Relaxed structures from a DFT study of interstitial H at the C core of the basal 90° Shockley partial in SiC (P63mc)

They can include metastable forms and reference structures, such as a clean host or a free molecule. Learned potentials proposed many of the starting structures, and made any amorphous part.

The defect in the dipole's cell (C448HSi448, net moment 1 μB), relaxed in r2SCAN:
897
Lattice="19.5304 -20.1947 -1.4829 17.7455 20.1947 1.5496 0 0 12.3107" pbc="T T T"
C 6.971 -2.958 -0.097
Si 5.243 -2.323 -0.074
C 19.099 -17.975 -0.022
Si 20.9 -17.354 -0.017
C 20.986 -15.459 0.001
C 15.69 -15.424 -0.009
Si 17.464 -14.803 -0.001
Si 22.781 -14.838 0.007
C 17.501 -12.909 0.018
C 22.818 -12.931 0.029
Si 15.738 -12.274 0.016
Si 21.045 -12.293 0.027
Si 26.394 -12.323 0.047
C 10.43 -10.407 0.022
C 15.737 -10.394 0.032
C 21.055 -10.397 0.042
Si 13.964 -9.773 0.031
Si 19.275 -9.763 0.041
C 8.648 -7.94 0.007
C 13.942 -7.894 0.046
Si 10.418 -7.338 0.035
C 31.806 -5.319 0.031
Si 6.92 -4.84 -0.039
Si 28.176 -4.578 0.038
C 33.724 -2.814 0
C 28.166 -2.603 0.003
Si 31.958 -2.15 -0.018
C 26.401 -10.404 0.053
Si 24.621 -9.755 0.051
C 19.253 -7.866 0.057
C 24.616 -7.837 0.065
C 29.971 -7.827 0.053
Si 15.699 -7.257 0.054
Si 21.025 -7.235 0.064
Si 26.398 -7.182 0.067
C 10.409 -5.484 0.054
C 15.649 -5.374 0.075
C 20.971 -5.343 0.083
C 26.382 -5.26 0.081
Si 12.137 -4.797 0.066
Si 17.397 -4.729 0.082
Si 22.74 -4.697 0.092
C 12.084 -2.908 0.096
C 17.288 -2.836 0.103
C 22.625 -2.802 0.122
Si 10.325 -2.328 0.086
Si 15.496 -2.218 0.108
Si 20.8 -2.189 0.113
Si 26.226 -2.077 0.132
C 15.287 -0.332 0.133
C 20.586 -0.305 0.132
Si 18.783 0.322 0.118
C 10.155 -0.43 0.171
Si 13.471 0.284 0.162
Si 24.052 0.369 0.192
C 25.844 -0.221 0.3
C 7.759 -0.568 1.3
C 29.616 -0.195 1.305
Si 31.405 0.387 1.429
Si 6.821 2.721 1.445
Si 18.243 -17.336 1.519
C 23.662 -15.482 1.543
C 18.33 -15.444 1.536
Si 14.834 -14.774 1.533
Si 20.113 -14.817 1.543
Si 7.766 -7.333 1.537
C 7.771 -5.469 1.52
C 4.389 -2.915 1.488
C 30.991 -2.76 1.534
Si 7.792 -2.393 1.475
Si 2.67 -2.232 1.48
Si 34.654 -2.188 1.534
Si 29.204 -2.051 1.502
C 2.835 -0.334 1.464
C 34.862 -0.294 1.498
Si 4.627 0.268 1.453
Si 36.663 0.328 1.517
C 4.946 2.153 1.452
C 31.585 2.276 1.502
Si 33.359 2.882 1.519
Si 28.168 3.023 1.526
C 6.838 4.647 1.492
C 28.181 4.872 1.542
Si 29.95 5.455 1.541
Si 10.431 10.437 1.544
C 15.794 12.307 1.534
C 21.096 12.28 1.54
Si 17.578 12.927 1.533
Si 22.868 12.886 1.54
Si 12.238 12.973 1.53
C 17.631 14.818 1.514
C 22.895 14.762 1.52
Si 19.42 15.441 1.511
Si 14.09 15.483 1.509
C 19.53 17.338 1.485
Si 17.789 17.989 1.483
C 25.494 -12.958 1.577
C 14.858 -12.891 1.552
C 20.154 -12.918 1.562
Si 13.093 -12.266 1.551
Si 18.385 -12.285 1.56
Si 23.717 -12.305 1.572
C 13.088 -10.399 1.565
C 18.39 -10.396 1.576
C 23.728 -10.398 1.586
Si 11.313 -9.796 1.563
Si 16.615 -9.764 1.574
Si 21.945 -9.761 1.585
Si 27.292 -9.753 1.595
C 11.3 -7.932 1.571
C 16.59 -7.874 1.591
C 21.93 -7.856 1.6
C 27.295 -7.824 1.602
Si 13.053 -7.286 1.583
Si 18.355 -7.244 1.598
Si 23.708 -7.215 1.606
Si 29.077 -7.174 1.591
C 13.016 -5.409 1.604
C 18.299 -5.357 1.618
C 23.667 -5.315 1.625
C 29.088 -5.239 1.578
Si 9.53 -4.861 1.577
Si 14.753 -4.747 1.615
Si 20.058 -4.716 1.626
Si 30.918 -4.661 1.567
Si 25.446 -4.649 1.63
C 9.525 -2.994 1.61
C 14.653 -2.854 1.641
C 19.941 -2.823 1.648
Si 18.134 -2.202 1.645
C 10.536 2.118 1.632
C 15.953 2.203 1.635
C 21.257 2.229 1.64
C 26.433 2.391 1.637
Si 12.33 2.78 1.633
Si 17.714 2.838 1.63
Si 22.994 2.877 1.642
C 12.256 4.681 1.594
C 17.626 4.727 1.605
C 22.928 4.762 1.609
Si 8.641 5.283 1.555
Si 14.037 5.337 1.596
Si 19.389 5.365 1.604
Si 24.669 5.434 1.595
C 8.642 7.215 1.552
C 14.001 7.243 1.575
C 19.345 7.257 1.582
C 24.647 7.304 1.578
C 29.956 7.325 1.56
Si 12.213 7.869 1.568
Si 17.564 7.879 1.577
Si 22.873 7.896 1.579
Si 28.182 7.928 1.562
C 12.209 9.78 1.551
C 17.551 9.768 1.558
C 22.858 9.768 1.564
Si 15.777 10.406 1.552
Si 21.089 10.395 1.558
Si 26.399 10.39 1.566
C 25.353 -2.748 1.667
Si 12.867 -2.25 1.652
Si 23.491 -2.159 1.666
C 12.59 -0.37 1.726
C 17.935 -0.316 1.658
C 23.225 -0.28 1.717
Si 16.125 0.31 1.666
Si 21.427 0.337 1.675
Si 10.713 0.219 1.788
Si 26.625 0.546 1.882
Si 28.83 0.551 2.808
Si 7.272 0.223 2.864
C 6.962 -3.003 3.023
Si 5.278 -2.275 3.017
C 5.463 -0.373 2.982
C 32.227 -0.263 2.983
Si 2.017 0.313 3.004
Si 34.024 0.348 3.032
C 7.658 2.097 3.007
C 2.235 2.204 3.004
C 29.009 2.397 3.044
Si 4.059 2.815 3
Si 30.767 2.946 3.048
Si 5.939 5.316 3.036
Si 16.766 15.46 3.05
C 16.877 17.358 3.028
C 19.098 -17.973 3.059
Si 20.899 -17.349 3.064
C 20.986 -15.456 3.081
C 15.69 -15.423 3.069
Si 17.464 -14.802 3.077
Si 22.781 -14.835 3.087
C 17.501 -12.908 3.095
C 22.819 -12.929 3.107
Si 15.738 -12.274 3.094
Si 21.045 -12.292 3.105
Si 26.392 -12.323 3.125
C 10.429 -10.407 3.098
C 15.737 -10.394 3.109
C 21.055 -10.396 3.12
C 26.4 -10.404 3.131
Si 13.963 -9.772 3.107
Si 19.275 -9.763 3.118
Si 24.621 -9.755 3.129
C 8.645 -7.94 3.081
C 13.941 -7.893 3.12
C 19.253 -7.866 3.134
C 24.616 -7.837 3.142
C 29.97 -7.828 3.13
Si 10.414 -7.334 3.103
Si 15.697 -7.256 3.13
Si 21.025 -7.235 3.141
Si 26.398 -7.183 3.144
C 10.398 -5.476 3.116
C 31.805 -5.319 3.109
Si 6.912 -4.861 3.058
Si 12.131 -4.801 3.144
Si 28.176 -4.578 3.115
C 33.723 -2.814 3.079
C 28.166 -2.604 3.08
Si 31.958 -2.15 3.06
C 34.202 2.238 3.056
Si 9.542 2.681 3.132
C 9.531 4.619 3.112
C 14.948 4.711 3.14
C 20.285 4.737 3.147
C 25.55 4.835 3.135
C 30.814 4.82 3.075
Si 11.328 5.294 3.123
Si 16.72 5.353 3.139
Si 22.038 5.382 3.143
Si 27.304 5.471 3.091
C 11.315 7.219 3.105
C 16.678 7.251 3.118
C 22.001 7.268 3.121
C 27.298 7.332 3.1
Si 9.535 7.862 3.092
Si 14.891 7.873 3.112
Si 20.224 7.882 3.118
Si 25.523 7.918 3.112
C 9.539 9.785 3.083
C 14.884 9.772 3.094
C 20.208 9.765 3.1
C 25.513 9.779 3.105
Si 13.106 10.417 3.088
Si 18.437 10.399 3.094
Si 23.74 10.39 3.1
C 13.123 12.328 3.072
C 18.45 12.293 3.075
C 23.739 12.264 3.084
Si 14.915 12.942 3.069
Si 20.225 12.908 3.075
C 14.966 14.838 3.051
C 20.268 14.793 3.057
Si 22.046 15.398 3.062
C 15.645 -5.372 3.15
C 20.971 -5.343 3.161
C 26.382 -5.26 3.158
Si 17.395 -4.727 3.158
Si 22.74 -4.696 3.17
C 12.065 -2.915 3.179
C 17.281 -2.835 3.179
C 22.626 -2.802 3.199
Si 10.294 -2.372 3.199
Si 15.485 -2.216 3.183
Si 20.8 -2.189 3.19
Si 26.226 -2.077 3.209
C 15.264 -0.331 3.208
C 20.587 -0.305 3.209
Si 13.432 0.281 3.244
Si 18.783 0.322 3.195
C 13.261 2.174 3.18
C 18.617 2.215 3.172
C 23.873 2.26 3.187
Si 15.034 2.819 3.169
Si 20.367 2.851 3.173
Si 25.574 2.972 3.174
Si 24.053 0.369 3.27
C 25.845 -0.221 3.378
C 9.852 -0.544 3.458
C 8.251 -0.555 4.188
C 29.615 -0.195 4.383
Si 7.864 -2.391 4.524
C 2.868 -0.326 4.541
Si 4.676 0.289 4.524
Si 31.404 0.387 4.507
C 4.921 2.18 4.545
Si 6.765 2.773 4.543
C 17.964 19.886 4.549
Si 18.242 -17.333 4.598
C 23.659 -15.476 4.628
C 18.329 -15.442 4.615
Si 14.834 -14.774 4.61
Si 20.113 -14.815 4.622
C 14.858 -12.891 4.629
C 20.154 -12.916 4.64
Si 13.093 -12.266 4.629
Si 18.385 -12.284 4.638
C 13.087 -10.398 4.642
Si 11.312 -9.795 4.638
C 11.298 -7.93 4.643
Si 7.764 -7.348 4.619
C 7.773 -5.494 4.603
Si 30.918 -4.661 4.644
C 4.401 -2.891 4.562
C 30.99 -2.76 4.612
Si 2.68 -2.223 4.56
Si 34.653 -2.187 4.615
Si 29.203 -2.051 4.58
C 34.859 -0.293 4.581
Si 36.658 0.33 4.602
C 31.585 2.276 4.58
Si 33.359 2.883 4.597
Si 28.168 3.023 4.604
C 6.82 4.676 4.584
C 28.182 4.872 4.619
Si 8.63 5.283 4.636
Si 29.95 5.455 4.619
C 8.64 7.215 4.631
C 29.956 7.325 4.637
Si 12.209 7.863 4.643
Si 28.182 7.928 4.639
C 12.208 9.776 4.627
C 17.551 9.768 4.636
C 22.858 9.768 4.641
Si 10.43 10.436 4.621
Si 15.776 10.406 4.629
Si 21.088 10.393 4.636
Si 26.398 10.39 4.642
C 15.794 12.307 4.611
C 21.093 12.276 4.618
Si 17.577 12.926 4.611
Si 22.865 12.878 4.621
Si 12.238 12.973 4.608
C 22.891 14.747 4.605
C 17.629 14.818 4.593
Si 19.417 15.441 4.594
Si 14.09 15.483 4.587
C 19.523 17.337 4.575
Si 17.784 17.989 4.567
C 25.492 -12.95 4.661
Si 23.715 -12.302 4.652
C 18.39 -10.396 4.653
C 23.727 -10.396 4.665
Si 16.615 -9.764 4.651
Si 21.944 -9.76 4.663
Si 27.292 -9.753 4.674
C 16.589 -7.874 4.667
C 21.93 -7.856 4.678
C 27.295 -7.824 4.68
Si 13.052 -7.289 4.659
Si 18.354 -7.244 4.675
Si 23.708 -7.215 4.684
Si 29.077 -7.174 4.668
C 13.015 -5.414 4.679
C 18.298 -5.356 4.693
C 23.667 -5.315 4.703
C 29.088 -5.239 4.656
Si 9.534 -4.903 4.666
Si 14.751 -4.748 4.691
Si 20.057 -4.716 4.702
Si 25.446 -4.649 4.708
C 9.545 -3.07 4.716
C 14.649 -2.855 4.717
C 19.94 -2.823 4.724
C 25.353 -2.748 4.745
Si 12.86 -2.255 4.729
Si 18.133 -2.202 4.719
Si 23.492 -2.159 4.743
C 17.932 -0.316 4.731
Si 16.119 0.31 4.736
C 10.513 2.089 4.707
C 15.953 2.203 4.71
C 21.259 2.229 4.716
C 26.433 2.391 4.715
Si 12.312 2.77 4.705
Si 17.714 2.837 4.706
Si 22.995 2.877 4.719
C 12.245 4.672 4.67
C 17.625 4.726 4.682
C 22.929 4.762 4.686
Si 14.03 5.332 4.672
Si 19.389 5.365 4.681
Si 24.669 5.434 4.673
C 13.997 7.239 4.652
C 19.345 7.257 4.66
C 24.648 7.304 4.655
Si 17.564 7.878 4.654
Si 22.874 7.896 4.656
C 12.567 -0.374 4.802
C 23.227 -0.28 4.794
Si 21.43 0.337 4.751
Si 10.684 0.191 4.914
Si 26.625 0.545 4.96
Si 7.473 0.208 5.849
Si 28.83 0.551 5.886
C 5.594 -0.365 6.001
C 19.098 -17.971 6.137
Si 20.899 -17.348 6.145
C 15.689 -15.423 6.146
Si 6.926 -4.852 6.128
C 6.998 -2.979 6.082
Si 5.315 -2.26 6.078
Si 31.956 -2.15 6.138
C 32.224 -0.263 6.061
Si 2.04 0.316 6.08
Si 34.02 0.349 6.111
C 7.684 2.104 6.06
C 2.233 2.209 6.087
C 34.201 2.24 6.135
C 29.009 2.397 6.122
Si 4.049 2.823 6.087
Si 30.767 2.946 6.126
Si 5.932 5.329 6.125
C 13.123 12.327 6.149
Si 14.914 12.942 6.147
C 14.965 14.838 6.13
C 20.274 14.798 6.136
Si 22.052 15.41 6.137
Si 16.765 15.461 6.129
C 16.875 17.358 6.11
C 20.986 -15.454 6.161
Si 17.464 -14.801 6.155
Si 22.781 -14.835 6.17
C 17.501 -12.908 6.173
C 22.819 -12.929 6.188
Si 15.738 -12.274 6.171
Si 21.045 -12.292 6.184
Si 26.393 -12.323 6.207
C 10.431 -10.408 6.176
C 15.737 -10.394 6.186
C 21.054 -10.396 6.198
C 26.401 -10.404 6.211
Si 13.964 -9.774 6.184
Si 19.275 -9.763 6.196
Si 24.621 -9.755 6.208
C 8.647 -7.947 6.162
C 13.94 -7.895 6.197
C 19.252 -7.866 6.211
C 24.616 -7.837 6.22
C 29.97 -7.827 6.208
Si 10.418 -7.348 6.186
Si 15.697 -7.257 6.207
Si 21.025 -7.235 6.219
Si 26.398 -7.182 6.222
C 10.408 -5.498 6.203
C 15.646 -5.373 6.226
C 20.971 -5.343 6.238
C 26.382 -5.26 6.236
C 31.805 -5.319 6.186
Si 12.137 -4.813 6.224
Si 17.395 -4.728 6.235
Si 22.74 -4.697 6.247
Si 28.176 -4.578 6.193
C 33.721 -2.814 6.157
C 28.166 -2.604 6.158
C 13.26 2.172 6.25
C 18.62 2.215 6.247
Si 9.551 2.691 6.205
Si 15.034 2.819 6.242
Si 20.369 2.851 6.249
C 9.535 4.624 6.19
C 14.946 4.711 6.215
C 20.285 4.738 6.224
C 25.55 4.834 6.213
C 30.814 4.82 6.153
Si 11.328 5.296 6.201
Si 16.72 5.354 6.215
Si 22.039 5.382 6.22
Si 27.304 5.47 6.169
C 11.316 7.219 6.184
C 16.677 7.251 6.195
C 22.002 7.268 6.199
C 27.299 7.331 6.177
Si 9.535 7.863 6.17
Si 14.89 7.872 6.188
Si 20.225 7.882 6.196
Si 25.524 7.917 6.189
C 9.538 9.785 6.161
C 14.883 9.771 6.17
C 20.208 9.765 6.178
C 25.514 9.778 6.183
Si 13.105 10.415 6.164
Si 18.438 10.401 6.171
Si 23.739 10.386 6.179
C 18.452 12.295 6.153
C 23.738 12.257 6.163
Si 20.227 12.911 6.153
C 12.082 -2.928 6.262
C 17.283 -2.835 6.255
C 22.626 -2.802 6.276
Si 10.315 -2.402 6.286
Si 15.488 -2.217 6.256
Si 20.801 -2.189 6.266
Si 26.226 -2.077 6.287
C 15.268 -0.332 6.278
C 20.59 -0.305 6.283
Si 13.437 0.279 6.311
Si 18.788 0.322 6.266
Si 24.053 0.369 6.348
C 23.872 2.26 6.265
Si 25.574 2.972 6.251
C 25.845 -0.221 6.456
C 9.897 -0.569 6.57
C 8.307 -0.556 7.267
C 29.614 -0.195 7.461
C 4.424 -2.881 7.628
Si 7.888 -2.386 7.599
Si 2.697 -2.221 7.629
C 2.919 -0.325 7.601
Si 4.757 0.284 7.572
Si 31.402 0.387 7.585
C 4.943 2.175 7.616
Si 6.786 2.762 7.613
Si 17.789 17.991 7.645
C 17.978 19.887 7.626
Si 18.241 -17.333 7.675
C 18.328 -15.442 7.692
Si 14.834 -14.774 7.688
Si 20.112 -14.816 7.701
C 25.496 -12.961 7.741
C 14.858 -12.891 7.707
C 20.153 -12.917 7.718
Si 13.093 -12.267 7.707
Si 18.385 -12.284 7.716
Si 23.718 -12.306 7.732
C 13.089 -10.4 7.72
C 18.39 -10.396 7.731
C 23.729 -10.398 7.743
Si 11.314 -9.8 7.718
Si 16.615 -9.764 7.729
Si 21.945 -9.761 7.741
C 11.302 -7.937 7.725
C 16.589 -7.875 7.744
Si 7.765 -7.346 7.695
Si 13.055 -7.294 7.738
Si 29.077 -7.173 7.746
C 7.776 -5.489 7.68
C 29.088 -5.239 7.734
Si 9.54 -4.912 7.746
Si 30.917 -4.661 7.722
C 30.99 -2.76 7.69
Si 34.652 -2.187 7.69
Si 29.203 -2.051 7.658
C 34.86 -0.293 7.655
Si 36.659 0.332 7.674
C 31.584 2.276 7.658
Si 33.358 2.883 7.674
Si 28.168 3.023 7.682
C 6.828 4.67 7.66
C 12.251 4.675 7.747
C 28.182 4.872 7.697
Si 8.635 5.285 7.713
Si 14.034 5.334 7.748
Si 29.951 5.455 7.696
C 8.642 7.217 7.708
C 13.999 7.241 7.729
C 19.346 7.257 7.737
C 24.648 7.304 7.732
C 29.957 7.325 7.715
Si 12.21 7.865 7.72
Si 17.565 7.879 7.731
Si 22.873 7.895 7.735
Si 28.183 7.928 7.717
C 12.208 9.778 7.704
C 17.552 9.77 7.713
C 22.858 9.766 7.72
Si 10.43 10.436 7.699
Si 15.777 10.407 7.706
Si 21.09 10.394 7.714
Si 26.399 10.385 7.721
C 15.795 12.308 7.689
C 21.097 12.28 7.695
Si 17.579 12.928 7.688
Si 22.868 12.884 7.697
Si 12.238 12.973 7.685
C 17.632 14.819 7.671
C 22.901 14.759 7.678
Si 19.421 15.445 7.671
Si 14.089 15.483 7.665
C 19.531 17.341 7.651
Si 27.292 -9.752 7.752
C 21.93 -7.856 7.756
C 27.295 -7.823 7.758
Si 18.354 -7.245 7.752
Si 23.708 -7.215 7.762
C 13.022 -5.422 7.758
C 18.299 -5.357 7.77
C 23.667 -5.315 7.781
Si 14.756 -4.752 7.769
Si 20.058 -4.717 7.779
Si 25.445 -4.649 7.785
C 9.559 -3.083 7.801
C 14.663 -2.859 7.794
C 19.943 -2.824 7.801
C 25.353 -2.748 7.823
Si 12.88 -2.259 7.807
Si 18.138 -2.203 7.794
Si 23.491 -2.159 7.82
C 17.944 -0.317 7.802
Si 16.14 0.31 7.801
Si 21.428 0.337 7.829
C 10.531 2.086 7.777
C 15.959 2.204 7.781
C 21.258 2.228 7.794
C 26.433 2.391 7.793
Si 12.325 2.773 7.777
Si 17.718 2.839 7.78
Si 22.994 2.877 7.797
C 17.628 4.727 7.758
C 22.928 4.761 7.764
Si 19.39 5.365 7.758
Si 24.669 5.433 7.751
C 12.607 -0.374 7.877
C 23.225 -0.28 7.872
Si 10.735 0.184 7.996
Si 26.624 0.546 8.038
Si 7.52 0.214 8.944
Si 28.829 0.551 8.965
C 5.629 -0.37 9.092
C 32.225 -0.263 9.138
Si 2.046 0.315 9.135
C 7.714 2.101 9.132
C 19.099 -17.973 9.211
Si 20.901 -17.352 9.217
C 20.986 -15.458 9.236
C 15.689 -15.423 9.224
Si 17.463 -14.802 9.233
Si 22.782 -14.839 9.246
Si 15.738 -12.274 9.249
C 8.648 -7.945 9.239
Si 6.933 -4.845 9.206
C 7.011 -2.966 9.157
C 33.722 -2.814 9.234
C 28.166 -2.603 9.236
Si 5.323 -2.263 9.157
Si 31.957 -2.15 9.216
Si 34.021 0.349 9.187
C 2.244 2.206 9.161
C 34.201 2.239 9.212
C 29.009 2.397 9.199
Si 4.071 2.812 9.166
Si 30.767 2.946 9.204
C 4.136 4.71 9.19
C 30.813 4.82 9.23
Si 5.944 5.31 9.209
Si 27.305 5.47 9.247
Si 9.536 7.864 9.247
C 9.539 9.787 9.238
C 14.884 9.774 9.247
Si 13.106 10.418 9.241
Si 18.439 10.402 9.249
C 13.123 12.328 9.226
C 18.454 12.296 9.23
C 23.739 12.258 9.239
Si 14.915 12.943 9.224
Si 20.23 12.914 9.23
C 14.965 14.838 9.207
C 20.28 14.802 9.211
Si 22.061 15.417 9.209
Si 16.765 15.461 9.205
C 16.874 17.358 9.184
C 17.5 -12.908 9.251
C 22.818 -12.932 9.264
Si 21.045 -12.293 9.261
Si 26.394 -12.323 9.283
C 10.431 -10.409 9.255
C 15.737 -10.394 9.265
C 21.055 -10.397 9.276
C 26.401 -10.403 9.287
Si 13.964 -9.774 9.263
Si 19.275 -9.763 9.274
Si 24.622 -9.755 9.285
C 13.942 -7.895 9.277
C 19.252 -7.866 9.289
C 24.616 -7.837 9.298
C 29.97 -7.827 9.286
Si 10.42 -7.349 9.266
Si 15.699 -7.258 9.286
Si 21.025 -7.235 9.297
Si 26.398 -7.182 9.3
C 10.413 -5.5 9.284
C 15.65 -5.375 9.305
C 20.971 -5.343 9.316
C 26.382 -5.26 9.314
C 31.805 -5.319 9.264
Si 12.146 -4.818 9.301
Si 17.399 -4.73 9.313
Si 22.74 -4.697 9.325
Si 28.176 -4.578 9.271
C 12.104 -2.939 9.337
C 17.293 -2.838 9.332
Si 15.504 -2.22 9.332
Si 20.8 -2.19 9.344
C 15.312 -0.333 9.342
Si 18.784 0.322 9.347
C 13.284 2.179 9.318
C 18.617 2.214 9.326
C 23.872 2.26 9.343
Si 9.582 2.701 9.274
Si 15.049 2.826 9.315
Si 20.367 2.851 9.328
Si 25.573 2.972 9.329
C 9.545 4.631 9.264
C 14.955 4.716 9.292
C 20.285 4.737 9.302
C 25.55 4.834 9.291
Si 11.337 5.304 9.277
Si 16.725 5.357 9.292
Si 22.038 5.382 9.299
C 11.319 7.224 9.261
C 16.68 7.254 9.272
C 22.001 7.268 9.277
C 27.299 7.332 9.255
Si 14.894 7.876 9.265
Si 20.225 7.883 9.273
Si 25.524 7.916 9.268
C 20.209 9.766 9.255
C 25.514 9.776 9.261
Si 23.739 10.386 9.256
C 22.626 -2.802 9.354
Si 10.346 -2.412 9.357
Si 26.225 -2.077 9.365
C 20.587 -0.306 9.363
Si 13.513 0.286 9.359
Si 24.052 0.368 9.426
C 25.844 -0.221 9.534
C 9.984 -0.579 9.626
C 8.449 -0.546 10.315
C 29.615 -0.195 10.539
Si 4.71 0.274 10.631
C 4.398 -2.909 10.684
Si 7.898 -2.369 10.676
Si 2.683 -2.228 10.695
Si 29.203 -2.051 10.736
C 2.885 -0.331 10.66
C 34.863 -0.294 10.73
Si 36.664 0.33 10.746
Si 31.403 0.387 10.663
C 4.966 2.155 10.702
C 31.584 2.276 10.736
Si 6.839 2.706 10.707
C 6.844 4.639 10.747
C 17.632 14.819 10.746
Si 19.42 15.444 10.743
Si 14.089 15.483 10.742
C 19.529 17.34 10.715
Si 17.79 17.991 10.715
C 17.982 19.887 10.69
Si 18.242 -17.335 10.751
C 18.329 -15.444 10.769
Si 14.834 -14.774 10.766
Si 20.112 -14.817 10.777
C 25.495 -12.961 10.813
C 14.858 -12.891 10.785
C 20.153 -12.918 10.795
Si 13.093 -12.267 10.785
Si 18.385 -12.285 10.793
Si 23.718 -12.306 10.806
C 13.089 -10.399 10.799
C 18.39 -10.396 10.809
C 23.728 -10.398 10.82
Si 11.314 -9.797 10.798
Si 16.615 -9.764 10.807
Si 21.945 -9.761 10.818
Si 27.293 -9.752 10.829
C 11.301 -7.933 10.807
C 16.59 -7.875 10.823
C 21.93 -7.856 10.833
C 27.295 -7.823 10.835
Si 7.766 -7.343 10.772
Si 13.055 -7.291 10.819
Si 18.355 -7.245 10.831
Si 23.708 -7.215 10.84
Si 29.077 -7.173 10.824
C 7.778 -5.486 10.756
C 13.023 -5.417 10.841
C 18.299 -5.357 10.85
C 29.088 -5.238 10.811
Si 9.542 -4.904 10.824
Si 14.761 -4.753 10.848
Si 30.918 -4.661 10.8
C 30.99 -2.76 10.767
Si 34.655 -2.188 10.766
C 10.584 2.115 10.832
Si 12.357 2.797 10.845
Si 33.358 2.883 10.752
Si 28.168 3.024 10.76
C 12.268 4.692 10.823
C 17.627 4.727 10.837
C 22.928 4.761 10.842
C 28.181 4.872 10.775
Si 8.643 5.286 10.789
Si 14.045 5.343 10.825
Si 19.39 5.365 10.836
Si 24.669 5.433 10.829
Si 29.951 5.455 10.774
C 8.643 7.217 10.785
C 14.005 7.247 10.806
C 19.346 7.257 10.815
C 24.648 7.304 10.811
C 29.956 7.325 10.793
Si 12.215 7.871 10.797
Si 17.565 7.88 10.809
Si 22.873 7.895 10.813
Si 28.183 7.927 10.795
C 12.21 9.781 10.782
C 17.552 9.77 10.791
C 22.858 9.767 10.797
Si 10.431 10.437 10.776
Si 15.777 10.407 10.784
Si 21.09 10.395 10.791
Si 26.399 10.386 10.799
C 15.795 12.308 10.766
C 21.098 12.281 10.773
Si 17.579 12.927 10.765
Si 22.871 12.885 10.772
Si 12.238 12.973 10.763
C 22.906 14.759 10.751
C 23.666 -5.315 10.858
Si 20.058 -4.717 10.858
Si 25.445 -4.649 10.863
C 9.561 -3.076 10.869
C 14.677 -2.862 10.872
C 19.943 -2.824 10.881
C 25.353 -2.748 10.901
Si 12.905 -2.26 10.875
Si 18.137 -2.203 10.876
Si 23.49 -2.159 10.898
C 12.727 -0.371 10.905
C 17.939 -0.318 10.888
Si 16.132 0.31 10.891
Si 21.426 0.337 10.908
C 15.955 2.203 10.865
C 21.257 2.228 10.873
C 26.433 2.391 10.87
Si 17.716 2.838 10.861
Si 22.993 2.877 10.875
C 23.225 -0.28 10.95
Si 10.952 0.221 10.965
Si 26.624 0.545 11.116
Si 28.829 0.551 12.042
Si 8.417 0.217 12.104
C 5.313 -0.463 12.203
C 32.227 -0.263 12.215
Si 2.037 0.309 12.215
C 7.85 2.082 12.223
C 2.241 2.2 12.234
Si 4.066 2.806 12.234
H 6.368 -0.217 12.286
Si 34.024 0.348 12.264
C 34.202 2.239 12.289
C 29.009 2.397 12.277
Si 9.64 2.759 12.349
Si 30.767 2.946 12.282
C 4.135 4.707 12.262
C 9.572 4.662 12.339
C 30.813 4.82 12.308
Si 5.943 5.31 12.275
Si 27.304 5.471 12.325
C 11.326 7.233 12.338
C 27.298 7.332 12.333
Si 9.538 7.864 12.325
Si 14.894 7.876 12.344
Si 25.524 7.917 12.346
C 9.54 9.786 12.316
C 14.884 9.774 12.326
C 20.208 9.766 12.333
C 25.513 9.778 12.34
Si 13.106 10.417 12.32
Si 18.438 10.4 12.327
Si 23.739 10.388 12.334
C 13.123 12.328 12.305
C 18.451 12.294 12.308
C 23.739 12.261 12.317
Si 14.915 12.943 12.302
Si 20.227 12.91 12.307
C 14.966 14.838 12.284
C 20.272 14.795 12.286
Si 22.05 15.403 12.277
Si 16.766 15.461 12.282
C 16.878 17.358 12.259
C 13.267 2.177 12.41
C 18.616 2.215 12.406
C 23.872 2.26 12.42
Si 15.04 2.822 12.401
Si 20.367 2.851 12.406
Si 25.573 2.972 12.407
C 14.951 4.714 12.372
C 20.285 4.737 12.38
C 25.55 4.834 12.369
Si 11.354 5.32 12.355
Si 16.723 5.355 12.372
Si 22.038 5.382 12.377
C 16.679 7.253 12.351
C 22.001 7.268 12.355
Si 20.225 7.883 12.351
C 17.977 19.884 13.768
